Relaxed surfaces of AlSiNC (Pmc21)

Miller indices refer to the conventional cell with roughly a = 3.1 Å, b = 5.3 Å, c = 5.0 Å. A slab's termination, or an adsorbate's site, needn't be the most stable one. Unless it was free, the lattice is the bulk crystal's, which may come from another functional.

A (130) slab (14 Al, 14 C, 14 N and 14 Si atoms), relaxed in r2SCAN+rVV10:
56
Lattice="5.0407 0 0 0 10.6715 0 0 0 23.2724" pbc="T T F"
C 3.259 9.786 6.857
C 0.731 6.274 6.955
N 0.666 0.762 7.124
Al 2.458 0.756 7.132
N 3.12 4.405 7.136
Al 4.946 4.593 7.168
Si 4.919 9.949 7.24
Si 2.415 5.992 7.279
Si 0.021 7.101 8.405
Al 2.535 8.87 8.389
C 3.236 7.074 8.459
N 0.584 8.84 8.488
Al 0.015 1.777 8.56
N 3.1 1.802 8.585
Si 2.529 3.546 8.598
C 0.696 3.578 8.589
N 0.569 6.207 10.024
Si 2.512 0.889 10.145
C 3.206 4.415 10.072
Si 5.033 4.427 10.064
Al 2.52 6.218 10.082
N 3.076 9.78 10.092
Al 5.032 9.789 10.118
C 0.687 0.919 10.169
C 3.211 1.75 11.589
Si 5.036 1.756 11.622
N 0.569 3.533 11.605
Al 2.521 3.55 11.648
Al 0.001 7.122 11.624
N 3.09 7.139 11.667
C 0.69 8.921 11.683
Si 2.516 8.915 11.65
C 3.207 9.752 13.104
Si 5.032 9.783 13.128
N 0.555 0.892 13.18
Al 2.512 0.882 13.155
Al 0 4.453 13.19
N 3.089 4.464 13.248
Si 2.513 6.245 13.209
C 0.685 6.256 13.201
Si 0.009 7.125 14.675
C 3.216 7.093 14.684
N 0.58 8.869 14.688
Al 2.536 8.894 14.713
N 3.104 1.831 14.784
C 0.715 3.598 14.813
Al 0.015 1.802 14.883
Si 2.541 3.571 14.868
Si 2.399 0.722 16.033
Si 4.935 4.679 15.994
Al 2.425 6.079 16.104
N 0.6 6.266 16.137
N 3.186 9.909 16.148
Al 4.978 9.915 16.14
C 3.251 4.397 16.318
C 0.739 0.885 16.416

A (130) slab (22 Al, 22 C, 22 N and 22 Si atoms), relaxed in r2SCAN+rVV10 with the first 32 atoms held:
88
Lattice="5.0407 0 0 0 10.6715 0 0 0 30.8637" pbc="T T F"
C 3.21 4.434 13.07
Si 5.035 4.437 13.076
N 0.566 6.218 13.08
Al 2.516 6.231 13.102
Al 5.037 9.805 13.132
C 0.69 0.931 13.164
Si 2.514 0.928 13.158
N 3.086 9.818 13.155
C 3.21 1.771 14.613
Si 5.035 1.774 14.619
N 0.566 3.555 14.623
Al 2.516 3.568 14.645
Al 5.037 7.142 14.675
N 3.086 7.155 14.698
C 0.69 8.939 14.707
Si 2.514 8.936 14.701
N 0.566 0.892 16.166
Al 2.516 0.905 16.188
N 3.086 4.492 16.241
Al 5.037 4.479 16.218
Si 2.514 6.273 16.244
C 3.21 9.779 16.156
Si 5.035 9.783 16.162
C 0.69 6.276 16.25
C 3.21 7.116 17.7
Si 5.035 7.12 17.705
N 0.566 8.9 17.709
Al 2.516 8.913 17.731
N 3.086 1.829 17.784
Al 5.037 1.816 17.762
C 0.69 3.613 17.793
Si 2.514 3.61 17.788
C 0.728 0.951 6.879
N 3.118 9.758 7.057
Al 4.933 9.951 7.088
Si 2.405 0.66 7.194
Si 0.044 1.844 8.311
C 3.247 1.805 8.323
Si 2.532 8.822 8.483
C 0.694 8.899 8.476
N 0.614 3.438 8.591
Al 2.4 3.471 8.634
N 3.099 7.122 8.579
Al 4.917 7.213 8.701
N 0.568 0.833 9.974
Al 2.516 0.887 9.999
Al 0.005 4.429 10.026
N 3.097 4.484 10.049
Si 2.523 6.269 10.039
C 3.199 9.76 9.958
Si 5.031 9.777 9.986
C 0.697 6.236 10.087
C 3.206 7.093 11.532
N 0.564 8.869 11.525
Al 2.521 8.898 11.549
Al 0.011 1.788 11.561
N 3.088 1.817 11.593
C 0.689 3.596 11.638
Si 2.507 3.589 11.628
Si 5.028 7.091 11.55
C 3.209 4.451 19.226
Si 5.027 4.458 19.235
C 0.685 0.954 19.332
Si 2.508 0.956 19.314
N 0.568 6.23 19.271
Al 2.532 6.259 19.302
Al 0.001 9.82 19.315
N 3.085 9.85 19.339
Si 0.002 1.779 20.824
C 3.218 1.811 20.777
N 0.576 3.563 20.814
Al 2.525 3.618 20.838
N 3.088 7.214 20.89
Al 5.037 7.16 20.865
Si 2.51 8.942 20.878
C 0.678 8.958 20.906
Al 2.396 0.835 22.163
Al 4.92 4.576 22.23
N 0.579 0.925 22.285
N 3.134 4.609 22.273
C 3.214 9.82 22.388
Si 0.012 9.896 22.381
C 0.727 6.243 22.54
Si 2.564 6.203 22.553
Si 4.925 7.387 23.67
Al 2.413 8.768 23.776
N 0.597 8.96 23.806
C 3.248 7.096 23.985
